Relaxed structures from a DFT study of an O vacancy near the interface of amorphous Al2O3 on amorphous In3GaZn2O8

They can include metastable forms and reference structures, such as a clean host or a free molecule. Learned potentials proposed many of the starting structures, and made any amorphous part.

A reaction's end (Al52Ga10HIn30O157Zn20, charge +1), relaxed in r2SCAN:
270
Lattice="11 0 0 0 11 0 0 0 26.1985" pbc="T T T"
O 7.549 9.47 0.238
O 0.377 10.144 0.212
In 8.292 3.531 0.315
In 2.54 3.759 0.59
O 5.568 7.133 0.596
Zn 6.93 0.218 0.84
Zn 3.579 0.374 0.776
Ga 5.729 5.243 1.044
O 9.268 5.199 0.984
O 5.97 3.194 1.132
In 3.504 7.466 1.118
In 9.414 9.179 1.087
O 1.362 7.792 1.192
O 3.848 5.222 1.414
In 0.107 6.101 1.407
Zn 0.033 2.519 1.58
O 9.171 2.284 1.702
O 3.274 9.705 1.734
O 3.265 2.075 1.901
Zn 1.34 9.777 1.972
O 1.051 4.026 2.286
O 5.808 0.121 2.437
O 9.415 7.538 2.397
O 0.838 0.879 2.549
O 8.802 10.59 2.544
O 6.527 5.632 2.741
Zn 8.446 5.766 2.657
In 5.307 2.139 2.758
O 3.958 7.272 3.195
Ga 10.292 0.193 3.441
Zn 4.036 5.16 3.411
Ga 2.298 1.643 3.474
Zn 8.809 2.784 3.507
O 0.54 6.573 3.621
O 0.184 9.52 3.615
In 4.246 9.52 3.574
O 7.122 2.001 3.94
O 9.398 4.551 4.002
Ga 10.147 7.787 4.1
In 7.207 10.747 4.137
O 4.643 3.503 4.168
O 6.099 8.971 4.245
O 3.456 0.417 4.267
In 0.594 4.49 4.301
Zn 2.294 7.161 4.275
In 6.321 6.912 4.514
O 9.997 1.555 4.594
O 2.615 5.327 4.846
O 1.712 2.637 4.935
O 8.474 7.163 4.985
O 2.864 8.784 5.196
Zn 1.104 9.579 5.364
In 6.186 2.922 5.595
O 8.729 10.22 5.583
O 6.756 5.039 5.661
O 10.766 8.176 5.888
Zn 4.174 0.588 6.035
O 6.205 0.573 5.951
In 8.878 5.043 6.02
In 2.968 3.985 6.31
O 0.062 4.905 6.299
O 5.084 6.991 6.253
In 9.068 1.109 6.426
Zn 1.06 1.674 6.537
O 4.362 2.454 6.644
O 8.012 2.996 6.714
In 8.783 8.436 6.78
O 1.091 10.739 6.874
Zn 0.312 6.637 7.029
In 3.811 8.33 7.077
Zn 5.742 5.509 7.271
O 10.476 2.122 7.477
O 9.27 6.46 7.634
O 4.187 10.381 7.613
O 1.703 7.83 7.843
O 1.979 2.905 7.889
O 7.077 8.801 7.915
In 6.331 10.802 7.923
O 4.052 4.779 8.082
Ga 0.86 9.54 8.219
O 8.253 0.606 8.339
In 3.882 2.518 8.737
In 7.662 2.774 8.787
O 10.103 9.214 8.803
O 5.833 1.728 8.926
O 6.724 4.82 8.881
In 0.212 3.01 9.147
Zn 8.511 5.646 9.214
O 4.299 8.093 9.185
O 9.263 3.876 9.773
Zn 2.243 7.55 9.754
In 6.478 8.2 9.799
O 1.742 9.659 9.859
In 3.865 10.13 9.868
In 4.791 5.191 10.019
In 9.206 0.031 10.086
O 3.158 1.091 10.117
O 6.001 10.246 10.168
O 10.792 1.268 10.303
Ga 10.116 8.075 10.331
O 8.44 7.266 10.353
O 0.496 6.925 10.61
O 4.396 3.288 10.715
Zn 1.401 0.397 10.787
O 1.36 3.711 10.784
Zn 5.851 1.405 10.867
O 7.856 1.583 10.859
O 3.199 6.365 10.992
O 5.967 6.545 11.046
O 9.838 9.526 11.529
Ga 2.856 2.746 11.692
In 8.741 3.129 11.804
H 0.326 3.364 11.845
In 1.53 5.532 11.923
O 3.763 9.507 12.012
Zn 7.742 6.618 12.128
In 4.521 7.471 12.284
O 1.867 1.331 12.429
O 10.612 3.405 12.586
O 7.835 4.757 12.629
O 5.272 1.179 12.671
O 6.306 8.496 12.719
Zn 5.535 10.283 12.823
O 2.868 4.156 12.914
Ga 9.959 8.904 13.284
O 8.746 7.521 13.508
O 0.668 8.295 13.666
In 2.501 9.397 13.666
Ga 0.624 1.282 13.818
O 0.62 5.605 13.822
O 3.405 7.418 13.963
Ga 5.985 1.975 14.149
O 7.839 2.392 14.09
Al 10.917 4.067 14.223
O 5.722 3.814 14.29
Al 7.522 4.234 14.295
Zn 3.89 4.403 14.436
In 7.222 8.509 14.628
O 1.434 10.845 14.635
O 6.387 10.446 14.653
O 0.985 2.838 14.824
O 9.414 9.795 14.818
Al 0.72 6.994 14.873
O 9.399 4.413 15.038
In 9.312 1.036 15.175
O 7.296 5.681 15.389
O 3.144 9.293 15.723
O 10.235 7.181 15.85
Al 3.679 7.561 15.835
O 5.359 1.567 15.904
O 4.104 5.73 15.933
Al 8.987 5.918 15.976
O 5.669 7.659 15.951
O 1.935 6.763 16.085
Al 6.211 0.043 16.286
O 3.066 3.494 16.311
Al 9.825 8.892 16.323
Al 1.919 10.445 16.323
Al 5.807 5.84 16.441
Al 1.269 2.605 16.609
O 7.899 0.42 16.734
Al 2.407 5.146 16.723
O 8.137 8.43 16.669
O 2.118 1.09 16.893
O 10.465 2.034 16.865
O 0.34 9.652 16.949
Al 4.611 2.835 16.951
O 0.673 4.322 17.046
O 5.783 4.159 17.254
O 5.551 9.828 17.39
Al 9.818 3.568 17.47
Al 6.584 8.255 17.507
O 8.924 5.144 17.557
O 8.081 2.87 17.856
O 3.87 7.712 17.854
O 6.654 6.396 17.998
Al 7.305 4.437 18.152
O 2.634 10.201 18.207
Al 7.971 1.199 18.328
Al 4.139 9.364 18.341
O 4.258 1.98 18.43
O 2.567 5.304 18.466
Al 2.582 1.099 18.715
Al 0.864 9.596 18.693
O 1.483 2.582 18.769
Al 2.746 6.954 18.981
Al 1.135 4.377 19.125
O 6.525 0.582 19.166
O 1.356 7.979 19.186
O 10.239 3.502 19.254
O 6.861 8.547 19.26
O 10.186 9.09 19.307
O 9.361 0.862 19.374
O 0.848 0.211 19.536
Al 10.922 1.834 19.491
O 0.06 5.752 19.508
Al 7.242 6.821 19.718
Al 5.108 1.522 19.943
O 7.536 4.735 19.903
Al 9.458 5.048 20.034
Al 10.69 7.441 19.953
O 8.946 6.819 20.082
O 4.561 9.351 20.14
Al 6.408 9.987 20.308
Al 9.488 10.346 20.288
O 3.391 0.863 20.39
O 3.471 6.782 20.567
O 5.919 2.835 20.938
O 1.873 4.311 20.9
O 5.956 6.398 20.881
O 7.99 10.208 21.108
O 0.467 1.913 21.244
Al 6.133 4.643 21.312
Al 4.851 7.767 21.322
O 5.588 0.356 21.394
Al 0.969 0.205 21.458
O 2.082 9.834 21.549
Al 3.804 10.463 21.495
O 9.806 4.676 21.739
Al 2.971 5.496 21.651
O 0.173 7.436 21.665
O 10.434 10.414 21.748
O 6.194 8.778 21.98
Al 1.396 3.092 22.086
O 4.387 4.565 22.197
Al 6.465 1.692 22.265
Al 1.723 8.169 22.415
Al 0.172 5.771 22.584
O 3.647 8.316 22.588
O 8.151 2.171 22.68
Al 7.587 9.524 22.682
O 7.182 4.795 22.82
O 1.952 6.329 22.814
Al 8.742 3.898 22.914
O 2.793 2.39 22.965
O 0.716 4.068 23.326
O 3.982 10.91 23.313
O 1.008 0.439 23.437
Al 4.148 3.39 23.501
O 9.025 8.882 23.493
Al 10.492 10.011 23.45
O 7.051 0.016 23.632
O 5.591 2.363 23.677
Al 2.648 0.867 23.88
O 0.779 8.826 23.888
O 10.118 5.948 23.993
O 5.038 6.441 24.026
Al 8.393 1.279 24.243
Al 6.572 5.739 24.219
Al 4.141 7.884 24.216
Al 5.397 10.767 24.379
Al 9.312 7.386 24.483
O 9.821 0.309 24.581
O 9.304 3.462 24.56
O 7.593 7.084 24.834
O 5.384 9.066 24.823
Al 10.994 4.079 24.917
O 4.008 3.396 25.276
Al 0.505 0.714 25.366
O 2.826 8.044 25.363
O 2.327 0.729 25.564
Al 5.673 2.578 25.592
O 6.58 4.589 25.562
O 7.443 1.763 25.658
Al 1.039 8.46 25.656
O 5.168 0.753 25.84
O 0.408 2.462 25.823
Al 6.559 8.177 25.818
O 10.274 7.847 25.877
O 1.046 5.046 25.982

A reaction's end (Al52Ga10HIn30O157Zn20, charge +1), relaxed in r2SCAN:
270
Lattice="11 0 0 0 11 0 0 0 26.1985" pbc="T T T"
O 7.549 9.488 0.239
O 0.347 10.086 0.214
In 8.251 3.537 0.39
In 2.556 3.752 0.63
O 5.548 7.168 0.623
Zn 6.95 0.248 0.817
Zn 3.607 0.339 0.773
O 9.223 5.202 1.016
Ga 5.729 5.276 1.05
O 5.978 3.205 1.145
In 3.477 7.462 1.116
In 9.405 9.135 1.07
O 1.328 7.748 1.171
O 3.849 5.225 1.419
In 0.087 6.053 1.408
Zn 0.047 2.45 1.617
O 9.182 2.255 1.71
O 3.269 9.68 1.745
O 3.28 2.043 1.905
Zn 1.335 9.731 1.968
O 1.041 3.997 2.275
O 5.834 0.117 2.422
O 9.432 7.518 2.398
O 0.849 0.817 2.561
O 8.83 10.545 2.56
Zn 8.437 5.763 2.708
In 5.323 2.127 2.77
O 6.509 5.637 2.762
O 3.935 7.259 3.192
Zn 4.079 5.167 3.419
Ga 10.306 0.129 3.483
Ga 2.322 1.574 3.469
Zn 8.845 2.744 3.526
O 0.547 6.53 3.621
O 0.215 9.467 3.63
In 4.249 9.471 3.587
O 7.142 1.978 3.942
O 9.409 4.521 4.009
Ga 10.167 7.756 4.107
In 7.227 10.714 4.132
O 4.667 3.501 4.189
O 6.113 8.942 4.238
O 3.5 0.38 4.28
In 0.611 4.455 4.31
Zn 2.293 7.126 4.293
O 10.024 1.516 4.613
In 6.344 6.896 4.564
O 2.627 5.292 4.84
O 1.731 2.592 4.898
O 8.492 7.135 4.986
O 2.897 8.732 5.227
Zn 1.132 9.516 5.377
In 6.246 2.893 5.607
O 8.78 10.183 5.569
O 6.783 5.012 5.687
O 10.793 8.123 5.895
Zn 4.241 0.538 6.047
O 6.275 0.521 5.974
In 8.903 5.021 6.033
In 3.055 3.899 6.233
O 0.065 4.856 6.309
O 5.099 6.955 6.292
In 9.085 1.062 6.45
Zn 1.09 1.599 6.498
O 4.452 2.404 6.639
O 8.074 2.97 6.728
In 8.811 8.421 6.802
O 1.159 10.672 6.876
Zn 0.333 6.587 7.052
In 3.816 8.286 7.125
Zn 5.77 5.473 7.31
O 10.541 1.96 7.534
O 9.294 6.454 7.634
O 4.218 10.345 7.636
O 2.045 2.817 7.771
O 1.714 7.779 7.881
O 7.092 8.768 7.932
In 6.354 10.776 7.975
O 4.082 4.717 8.093
Ga 0.876 9.496 8.228
O 8.27 0.585 8.372
In 3.907 2.518 8.73
In 7.69 2.774 8.804
O 10.114 9.189 8.796
O 5.858 1.7 8.935
O 6.756 4.797 8.907
In 0.316 2.971 9.115
Zn 8.531 5.643 9.205
O 4.286 8.063 9.238
O 9.378 3.9 9.684
Zn 2.197 7.496 9.815
In 6.467 8.161 9.82
O 1.751 9.646 9.87
In 3.884 10.137 9.878
In 9.201 0.067 10.131
O 3.147 1.102 10.122
In 4.736 5.168 10.051
O 6.02 10.198 10.211
Ga 10.095 8.049 10.316
O 10.781 1.314 10.412
O 8.418 7.24 10.37
O 1.705 3.691 10.475
O 0.439 6.861 10.621
O 4.533 3.231 10.749
Zn 1.389 0.371 10.783
Zn 5.89 1.642 10.924
O 7.902 1.717 10.875
O 3.127 6.295 11.044
O 5.934 6.5 11.076
O 9.808 9.516 11.511
Ga 2.9 2.659 11.623
In 9.028 3.206 11.709
In 1.399 5.269 11.849
O 3.745 9.538 12.007
Zn 7.723 6.569 12.132
In 4.442 7.46 12.258
O 1.925 1.237 12.462
O 10.796 3.484 12.621
O 7.949 4.722 12.629
O 5.304 1.182 12.687
O 6.249 8.472 12.689
Zn 5.595 10.296 12.726
O 2.856 4.047 12.879
Ga 9.918 8.908 13.263
O 8.699 7.562 13.52
Ga 0.468 1.598 13.553
In 2.494 9.474 13.639
O 0.661 8.388 13.676
O 0.671 5.674 13.829
O 3.39 7.509 13.98
Ga 5.972 2.012 14.162
O 7.808 2.413 14.248
O 5.718 3.858 14.244
Al 10.93 4.162 14.248
Al 7.54 4.239 14.286
Zn 3.861 4.389 14.393
In 7.115 8.46 14.599
O 6.424 10.436 14.632
H 0.33 10.428 14.706
O 1.206 10.875 14.688
O 0.985 2.889 14.818
O 9.624 9.901 14.826
Al 0.746 7.059 14.86
O 9.424 4.449 15.117
In 9.29 1.134 15.177
O 7.293 5.717 15.366
O 3.126 9.393 15.676
O 10.242 7.228 15.838
Al 3.66 7.611 15.823
O 5.344 1.57 15.904
O 4.082 5.758 15.889
Al 8.977 5.979 15.989
O 5.635 7.68 15.951
O 1.933 6.833 16.106
Al 6.23 0.053 16.259
O 3.069 3.522 16.299
Al 9.826 8.926 16.331
Al 5.785 5.854 16.413
Al 1.931 10.475 16.401
Al 1.277 2.634 16.576
O 8.123 8.462 16.609
O 7.913 0.428 16.732
Al 2.411 5.186 16.701
O 10.464 2.062 16.818
O 2.149 1.131 16.872
Al 4.605 2.853 16.943
O 0.681 4.354 17.022
O 0.353 9.677 16.972
O 5.776 4.184 17.226
Al 9.818 3.615 17.402
O 5.55 9.85 17.372
Al 6.584 8.28 17.495
O 8.914 5.197 17.574
O 8.08 2.904 17.813
O 3.843 7.761 17.835
O 6.635 6.429 17.974
Al 7.294 4.462 18.133
O 2.641 10.239 18.203
Al 7.968 1.237 18.311
Al 4.15 9.399 18.347
O 4.263 2.028 18.44
O 2.568 5.334 18.449
Al 2.594 1.153 18.719
Al 0.857 9.626 18.72
O 1.479 2.609 18.752
Al 2.734 6.984 18.971
O 6.521 0.621 19.147
Al 1.126 4.408 19.096
O 10.242 3.53 19.193
O 1.352 8.016 19.199
O 6.851 8.574 19.246
O 10.17 9.12 19.294
O 9.36 0.898 19.357
O 0.846 0.243 19.532
Al 10.917 1.871 19.484
O 0.057 5.791 19.462
Al 7.225 6.839 19.708
O 7.514 4.77 19.881
Al 10.671 7.466 19.938
Al 5.122 1.571 19.957
Al 9.451 5.07 19.965
O 8.934 6.842 20.053
O 4.553 9.386 20.135
Al 6.401 10.026 20.294
Al 9.478 10.383 20.276
O 3.385 0.912 20.389
O 3.454 6.809 20.561
O 1.853 4.339 20.894
O 5.944 6.428 20.881
O 5.93 2.868 20.963
O 7.98 10.243 21.089
O 0.461 1.938 21.235
Al 6.14 4.67 21.325
Al 4.837 7.796 21.323
O 5.59 0.398 21.375
Al 0.964 0.232 21.462
O 2.085 9.86 21.537
Al 3.806 10.516 21.48
O 9.84 4.668 21.646
Al 2.95 5.524 21.651
O 0.146 7.468 21.651
O 10.426 10.439 21.735
O 6.171 8.822 21.979
Al 1.372 3.124 22.082
O 4.37 4.6 22.205
Al 6.509 1.712 22.303
Al 1.702 8.19 22.401
Al 0.111 5.786 22.545
O 3.62 8.309 22.592
O 8.171 2.301 22.691
Al 7.556 9.599 22.675
O 7.183 4.872 22.834
O 1.891 6.331 22.808
O 2.765 2.433 22.991
Al 8.811 4.094 22.973
O 0.645 4.069 23.334
O 3.987 10.944 23.289
O 1.012 0.457 23.422
Al 10.451 10.024 23.433
Al 4.138 3.421 23.509
O 8.981 8.921 23.482
O 7.028 0.104 23.583
O 5.583 2.408 23.685
O 9.829 5.906 23.798
Al 2.65 0.882 23.876
O 0.749 8.843 23.872
O 4.989 6.452 24.069
Al 6.536 5.775 24.236
Al 4.119 7.915 24.223
Al 8.523 1.5 24.265
Al 9.231 7.396 24.432
Al 5.404 10.811 24.358
O 9.831 0.339 24.574
O 9.334 3.371 24.603
O 7.533 7.13 24.848
O 5.358 9.108 24.827
Al 0.058 3.874 24.962
O 3.992 3.4 25.292
Al 0.528 0.627 25.366
O 2.795 8.045 25.359
O 2.345 0.621 25.551
Al 5.67 2.595 25.59
O 6.571 4.619 25.576
Al 1.006 8.425 25.634
O 7.447 1.796 25.66
O 5.174 0.776 25.835
O 10.252 7.784 25.811
Al 6.522 8.22 25.834
O 0.466 2.356 25.862
O 1.002 4.977 25.97

A reaction's end (Al52Ga10HIn30O157Zn20, charge +1), relaxed in r2SCAN:
270
Lattice="11 0 0 0 11 0 0 0 26.1985" pbc="T T T"
O 7.553 9.486 0.241
O 0.358 10.091 0.215
In 8.257 3.535 0.386
In 2.554 3.746 0.626
O 5.552 7.162 0.621
Zn 6.961 0.245 0.829
Zn 3.617 0.334 0.776
O 9.227 5.201 1.015
O 5.98 3.201 1.146
Ga 5.729 5.269 1.051
In 3.482 7.457 1.119
In 9.41 9.14 1.076
O 1.335 7.748 1.176
O 3.849 5.219 1.417
In 0.088 6.055 1.411
Zn 0.045 2.452 1.619
O 9.181 2.253 1.712
O 3.271 9.677 1.748
O 3.279 2.04 1.904
Zn 1.336 9.735 1.972
O 1.041 3.995 2.278
O 5.829 0.116 2.421
O 9.423 7.518 2.397
O 0.844 0.816 2.561
O 8.821 10.551 2.556
Zn 8.432 5.762 2.704
In 5.319 2.126 2.769
O 6.506 5.63 2.763
O 3.935 7.25 3.196
Zn 4.065 5.159 3.417
Ga 10.299 0.13 3.482
Ga 2.318 1.573 3.466
Zn 8.838 2.742 3.528
O 0.538 6.527 3.62
O 0.203 9.466 3.623
In 4.242 9.468 3.592
O 7.135 1.976 3.942
O 9.399 4.519 4.008
Ga 10.154 7.751 4.106
In 7.216 10.712 4.133
O 4.655 3.495 4.189
O 6.106 8.938 4.238
O 3.493 0.378 4.28
In 0.599 4.451 4.311
Zn 2.285 7.12 4.29
O 10.016 1.514 4.617
In 6.326 6.889 4.564
O 2.615 5.286 4.838
O 1.72 2.588 4.892
O 8.477 7.129 4.984
O 2.885 8.727 5.222
Zn 1.119 9.508 5.369
In 6.236 2.89 5.608
O 8.771 10.179 5.563
O 6.766 5.009 5.69
O 10.777 8.118 5.89
O 6.264 0.517 5.973
In 8.887 5.021 6.031
Zn 4.228 0.537 6.05
In 3.047 3.89 6.227
O 0.045 4.85 6.311
O 5.082 6.954 6.294
In 9.067 1.057 6.45
Zn 1.076 1.585 6.482
O 4.447 2.401 6.643
O 8.066 2.966 6.724
In 8.792 8.42 6.795
O 1.165 10.661 6.866
Zn 0.315 6.582 7.051
In 3.794 8.285 7.126
Zn 5.746 5.469 7.313
O 10.536 1.917 7.542
O 9.278 6.459 7.634
O 4.2 10.345 7.64
O 2.032 2.799 7.751
O 1.691 7.776 7.879
O 7.067 8.768 7.921
In 6.332 10.774 7.979
O 4.057 4.712 8.09
Ga 0.859 9.496 8.221
O 8.247 0.581 8.374
In 3.881 2.509 8.733
In 7.665 2.772 8.798
O 10.09 9.194 8.776
O 5.836 1.69 8.938
O 6.732 4.789 8.902
In 0.307 2.962 9.103
Zn 8.504 5.636 9.196
O 4.249 8.063 9.235
O 9.364 3.895 9.642
Zn 2.157 7.49 9.818
In 6.426 8.147 9.796
O 1.722 9.643 9.869
In 3.859 10.134 9.89
In 9.179 0.072 10.132
O 3.116 1.096 10.13
In 4.686 5.154 10.054
O 6 10.182 10.227
Ga 10.062 8.037 10.275
O 10.751 1.323 10.424
O 1.732 3.671 10.429
O 8.381 7.242 10.356
O 0.396 6.849 10.603
O 4.524 3.216 10.747
Zn 1.349 0.363 10.787
Zn 5.882 1.66 10.93
O 7.892 1.728 10.879
O 3.08 6.286 11.047
O 5.882 6.5 11.053
O 9.802 9.496 11.5
Ga 2.876 2.633 11.615
In 9.037 3.228 11.68
In 1.35 5.232 11.835
O 3.734 9.527 12.013
Zn 7.672 6.581 12.113
In 4.396 7.451 12.256
O 1.903 1.203 12.467
O 10.792 3.702 12.503
O 7.878 4.725 12.568
O 5.29 1.162 12.682
O 6.235 8.428 12.681
Zn 5.605 10.275 12.698
O 2.845 4.019 12.859
Ga 9.97 8.802 13.208
O 8.691 7.552 13.529
O 0.693 8.298 13.62
Ga 0.579 1.39 13.744
In 2.479 9.498 13.658
O 0.8 5.622 13.912
O 3.396 7.526 14.007
Ga 5.932 2.037 14.138
O 7.764 2.443 14.222
O 5.683 3.88 14.232
Al 10.953 4.138 14.189
Al 7.507 4.26 14.232
Zn 3.824 4.415 14.376
In 7.075 8.412 14.587
O 6.468 10.413 14.609
O 1.167 10.814 14.685
O 0.98 2.864 14.813
O 9.85 9.853 14.834
H 10.838 10.239 14.787
Al 0.793 7.037 14.878
O 9.42 4.445 15.01
In 9.262 1.261 15.191
O 7.293 5.729 15.336
O 3.134 9.401 15.702
O 10.258 7.195 15.834
Al 3.661 7.625 15.845
O 5.341 1.564 15.882
O 4.081 5.761 15.893
Al 9.001 5.93 15.925
O 5.64 7.677 15.967
Al 6.246 0.05 16.227
O 1.945 6.861 16.164
O 3.064 3.525 16.305
Al 5.79 5.85 16.408
Al 9.867 8.865 16.395
Al 1.898 10.484 16.362
Al 1.284 2.651 16.588
O 8.137 8.521 16.578
O 7.92 0.459 16.711
Al 2.418 5.195 16.715
O 10.47 2.087 16.841
O 2.127 1.131 16.876
Al 4.611 2.852 16.931
O 0.689 4.361 17.044
O 0.368 9.651 17.007
O 5.791 4.181 17.215
O 5.573 9.859 17.36
Al 9.839 3.621 17.458
O 8.924 5.183 17.522
Al 6.607 8.29 17.49
O 8.095 2.905 17.838
O 3.871 7.768 17.851
O 6.666 6.429 17.962
Al 7.31 4.469 18.124
O 2.652 10.251 18.216
Al 7.978 1.234 18.314
Al 4.165 9.416 18.335
O 4.274 2.023 18.427
O 2.589 5.334 18.464
Al 2.602 1.149 18.716
Al 0.894 9.626 18.741
O 1.488 2.61 18.769
Al 2.76 6.987 18.98
O 6.534 0.615 19.149
Al 1.15 4.41 19.117
O 10.249 3.532 19.232
O 1.376 8.012 19.224
O 6.877 8.576 19.24
O 10.19 9.112 19.299
O 9.373 0.891 19.356
Al 10.929 1.868 19.504
O 0.067 5.787 19.474
O 0.852 0.242 19.552
Al 7.244 6.839 19.704
O 7.536 4.778 19.875
Al 5.133 1.57 19.95
Al 9.465 5.073 20.003
Al 10.693 7.464 19.952
O 8.951 6.844 20.062
O 4.572 9.391 20.132
Al 6.416 10.025 20.294
Al 9.497 10.377 20.278
O 3.403 0.917 20.388
O 3.473 6.806 20.571
O 1.867 4.341 20.908
O 5.96 6.43 20.876
O 5.943 2.871 20.954
O 7.996 10.24 21.09
O 0.468 1.939 21.253
Al 6.149 4.673 21.324
Al 4.851 7.798 21.325
O 5.605 0.4 21.377
Al 0.973 0.232 21.479
O 2.099 9.864 21.543
Al 3.821 10.52 21.478
O 9.85 4.671 21.677
Al 2.966 5.527 21.662
O 0.161 7.463 21.665
O 10.437 10.433 21.744
O 6.187 8.822 21.977
Al 1.386 3.123 22.093
O 4.385 4.598 22.207
Al 6.513 1.716 22.296
Al 1.718 8.192 22.409
Al 0.131 5.787 22.573
O 3.635 8.313 22.595
O 8.178 2.289 22.691
Al 7.572 9.595 22.675
O 7.194 4.867 22.834
O 1.913 6.335 22.822
O 2.78 2.428 22.991
Al 8.81 4.067 22.977
O 0.669 4.071 23.346
O 4.001 10.943 23.291
O 1.025 0.457 23.43
Al 10.46 10.017 23.442
Al 4.151 3.419 23.511
O 8.992 8.914 23.487
O 7.047 0.098 23.591
O 5.596 2.406 23.685
O 9.867 5.91 23.834
Al 2.664 0.88 23.881
O 0.762 8.842 23.878
O 5.002 6.451 24.063
Al 6.546 5.771 24.237
Al 4.129 7.912 24.225
Al 8.514 1.471 24.264
Al 9.244 7.395 24.446
Al 5.417 10.806 24.362
O 9.839 0.334 24.577
O 9.338 3.369 24.604
O 5.369 9.103 24.827
O 7.544 7.124 24.853
Al 0.057 3.888 24.966
O 4 3.397 25.292
Al 0.537 0.633 25.368
O 2.805 8.045 25.363
O 2.354 0.629 25.557
Al 5.676 2.591 25.593
O 6.576 4.612 25.575
Al 1.016 8.429 25.641
O 7.452 1.791 25.664
O 5.18 0.772 25.835
O 10.259 7.794 25.824
Al 6.53 8.215 25.838
O 0.471 2.363 25.863
O 1.008 4.983 25.976
